Relaxed point defects in CdIn4Sb4S (R3m)

Each is one defect in a periodic cell, named by the atoms that it adds and removes. Nearby atoms may have rearranged, and its site needn't be the most stable one. Unless it was free, the lattice is the bulk crystal's, which may come from another functional.

One S vacancy (Cd7In28S6Sb28), relaxed in r2SCAN+rVV10:
69
Lattice="9.0943 7.8759 0 -11.3679 3.938 0 -22.7358 5.2506 18.3536" pbc="T T T"
Cd -6.965 3.938 0.024
Cd -4.702 7.808 0.044
Cd 0.064 7.779 0.023
Cd 4.433 7.872 0.025
Cd 2.067 3.808 0.294
S -4.731 2.649 0.791
S -6.863 6.493 0.811
S -2.365 6.644 0.803
S 2.261 6.559 0.825
S -4.66 10.369 0.778
S -0.013 10.358 0.825
In -11.019 6.774 2.481
In -4.436 2.624 3.315
In -6.802 6.532 3.339
In -2.213 6.573 3.338
In -4.52 10.578 3.31
In -9.05 2.686 3.366
In 2.242 6.601 3.355
Sb -13.309 5.429 3.901
Sb -9.178 5.349 4.188
Sb -11.344 9.08 4.19
Sb -6.796 9.214 4.204
Sb -2.248 9.214 4.243
Sb -4.499 5.261 4.256
Sb 2.345 9.236 4.255
In -13.524 5.316 6.793
In -9.087 5.275 7.016
In -11.346 9.192 7.021
In -6.798 9.21 7.029
In -15.884 9.204 7.082
In -2.257 9.202 7.072
In -9.048 13.14 7.079
Sb -6.697 11.869 7.911
Sb -11.364 3.969 7.995
Sb -18.183 7.903 8.014
Sb -13.606 7.859 7.995
Sb -9.069 7.894 8.019
Sb -4.54 7.894 8.049
Sb -11.338 11.82 8.009
In -13.633 7.839 10.83
In -22.753 7.882 10.832
In -18.219 7.891 10.84
In -9.1 7.871 10.847
In -11.367 11.817 10.84
In -6.778 11.818 10.762
In -15.948 11.803 10.882
Sb -20.487 6.568 11.828
Sb -15.936 6.555 11.77
Sb -13.647 10.478 11.778
Sb -9.068 10.516 11.767
Sb -15.918 14.438 11.841
Sb -11.364 6.552 11.852
Sb -18.223 10.489 11.883
In -15.937 6.537 14.592
In -13.69 10.477 14.597
In -20.497 14.435 14.601
In -20.465 6.59 14.667
In -18.263 10.429 14.729
In -22.713 10.494 14.688
In -15.984 14.398 14.68
Sb -15.939 9.146 15.616
Sb -29.577 9.172 15.602
Sb -25.025 9.172 15.597
Sb -22.774 13.132 15.602
Sb -18.256 13.091 15.616
Sb -13.661 13.11 15.586
Sb -20.528 9.148 15.815
Cd -25.702 9.557 18.231
Cd -25.066 16.264 18.219
